Relaxed structures from a DFT study of interstitial H at the (101)[010] symmetric tilt grain boundary in θ-CuAl2

They can include metastable forms and reference structures, such as a clean host or a free molecule. Learned potentials proposed many of the starting structures, and made any amorphous part.

A bicrystal and its third vector (Al112Cu56H), relaxed in r2SCAN:
169
Lattice="9.0021 -3.8423 -0.0029 6.0014 7.6847 0.0046 -0.0014 0.017 26.5149" pbc="T T T"
Cu 6.038 -1.507 -0.004
Al 10.077 0.083 -0.003
Al 0.995 0.961 -0.001
Al 7.001 0.958 -0.001
Cu 3.038 2.337 0.001
Cu 9.04 2.337 -0.001
Al 7.076 3.925 0.007
Al 3.994 4.805 0.004
Cu 6.038 6.178 0.005
Al 8.062 -1.408 1.559
Al 5.065 2.438 1.56
Al 11.062 2.435 1.562
Al 8.062 6.275 1.565
Cu 8.967 -3.805 1.953
Cu 5.964 0.04 1.953
Cu 11.966 0.039 1.954
Cu 8.967 3.881 1.955
Al 2.093 1.574 2.36
Al 8.093 1.576 2.361
Al 5.097 5.414 2.366
Al 11.096 5.414 2.361
Al 3.968 0.068 3.495
Al 9.965 0.072 3.492
Al 6.969 3.912 3.497
Al 12.967 3.912 3.493
Cu 8.999 -2.265 3.8
Cu 5.998 1.58 3.802
Cu 12.002 1.576 3.803
Cu 9 5.418 3.807
Al 6.961 -0.769 4.159
Al 3.962 3.071 4.169
Al 9.961 3.069 4.164
Al 6.962 6.913 4.167
Al 2.042 1.578 5.353
Al 8.042 1.577 5.359
Al 5.041 5.42 5.362
Al 11.039 5.42 5.353
Cu 3 -0.769 5.686
Cu 9.007 -0.766 5.683
Cu 6.008 3.075 5.692
Cu 12.004 3.076 5.685
Al 8.045 -3.104 6.022
Al 5.038 0.743 6.019
Al 11.048 0.737 6.027
Al 8.05 4.576 6.035
Al 6.95 -0.767 7.174
Al 3.974 3.089 7.226
Al 9.974 3.087 7.226
Al 6.973 6.93 7.223
Cu 3.018 0.749 7.56
Cu 9.025 0.743 7.568
Cu 6.013 4.591 7.565
Cu 12.009 4.592 7.559
Al 3.984 -1.591 7.893
Al 9.98 -1.609 7.878
Al 6.976 2.253 7.895
Al 12.987 2.252 7.886
Al 8.054 -3.103 9.062
Al 5.048 0.764 9.089
Al 11.084 0.79 9.072
Al 8.059 4.6 9.086
Cu 3.014 2.269 9.443
Cu 6.025 6.092 9.45
Cu 6.034 -1.598 9.458
Cu 9.024 2.262 9.458
Al 7.921 -0.01 9.638
Al 2.072 -0.125 9.736
Al 5.052 3.77 9.772
Al 11.05 3.775 9.762
H 8.972 -0.458 10.849
Al 10.052 -1.714 10.915
Al 3.942 -1.574 10.905
Al 6.924 2.272 10.909
Al 12.949 2.275 10.9
Cu 6.042 -0.037 11.313
Cu 3.044 3.819 11.307
Cu 9.039 3.833 11.308
Cu 6.031 7.646 11.3
Al 6.912 -2.448 11.729
Al 3.956 1.428 11.71
Al 10.114 1.597 11.676
Al 6.951 5.253 11.702
Cu 8.964 -2.316 13.257
Al 4.983 -0.913 13.273
Al 10.938 -0.845 13.267
Al 1.94 -0.054 13.266
Cu 5.984 1.522 13.269
Cu 12.009 1.541 13.293
Al 8.044 2.876 13.269
Al 14.047 2.892 13.273
Al 4.939 3.771 13.259
Al 10.942 3.8 13.328
Cu 8.964 5.367 13.272
Al 7.93 -0.066 13.458
Al 6.944 -2.428 14.843
Al 3.933 1.437 14.816
Al 9.964 1.447 14.846
Al 6.951 5.263 14.835
Cu 0.055 -0.013 15.219
Cu 6.023 -0.021 15.231
Cu 3.044 3.824 15.218
Cu 9.041 3.828 15.226
Al 3.914 -1.556 15.635
Al 9.926 -1.558 15.636
Al 6.912 2.293 15.632
Al 12.926 2.295 15.634
Al 8.043 -0.052 16.754
Al 2.047 -0.049 16.762
Al 5.043 3.797 16.764
Al 11.043 3.793 16.764
Cu 6.009 -1.559 17.078
Cu 3.013 2.288 17.071
Cu 9.009 2.285 17.075
Cu 6.015 6.128 17.074
Al 8.051 -3.052 17.432
Al 5.048 0.794 17.437
Al 11.052 0.792 17.437
Al 8.051 4.635 17.442
Al 3.968 -1.56 18.627
Al 9.974 -1.559 18.626
Al 6.972 2.283 18.631
Al 12.974 2.284 18.626
Cu 3.006 0.786 18.956
Cu 9.006 0.783 18.955
Cu 6.006 4.628 18.961
Cu 12.006 4.625 18.96
Al 6.964 -0.719 19.3
Al 3.965 3.125 19.301
Al 9.963 3.122 19.301
Al 6.966 6.966 19.3
Al 8.041 -3.069 20.483
Al 5.04 0.775 20.486
Al 11.041 0.773 20.487
Al 8.04 4.617 20.492
Cu 2.999 -0.729 20.829
Cu 9 -0.731 20.829
Cu 5.998 3.113 20.833
Cu 12 3.111 20.83
Al 2.035 1.615 21.159
Al 8.035 1.614 21.16
Al 5.035 5.457 21.165
Al 11.037 5.456 21.163
Al 6.957 -0.737 22.35
Al 3.955 3.104 22.355
Al 9.956 3.104 22.352
Al 6.955 6.946 22.355
Cu 8.996 -2.232 22.713
Cu 5.995 1.612 22.716
Cu 11.997 1.61 22.713
Cu 8.996 5.453 22.717
Al 3.963 0.103 23.025
Al 9.965 0.103 23.023
Al 6.964 3.946 23.027
Al 12.965 3.945 23.024
Al 2.091 1.607 24.154
Al 8.092 1.609 24.152
Al 11.094 5.449 24.154
Al 5.091 5.451 24.158
Cu 8.963 -3.77 24.565
Cu 5.964 0.072 24.566
Cu 11.964 0.072 24.564
Cu 8.963 3.915 24.567
Al 8.059 -1.374 24.954
Al 5.06 2.47 24.958
Al 11.061 2.47 24.954
Al 8.058 6.311 24.957
Al 4.074 0.1 26.51
Al 13.075 3.94 26.513
Al 9.995 4.822 26.514
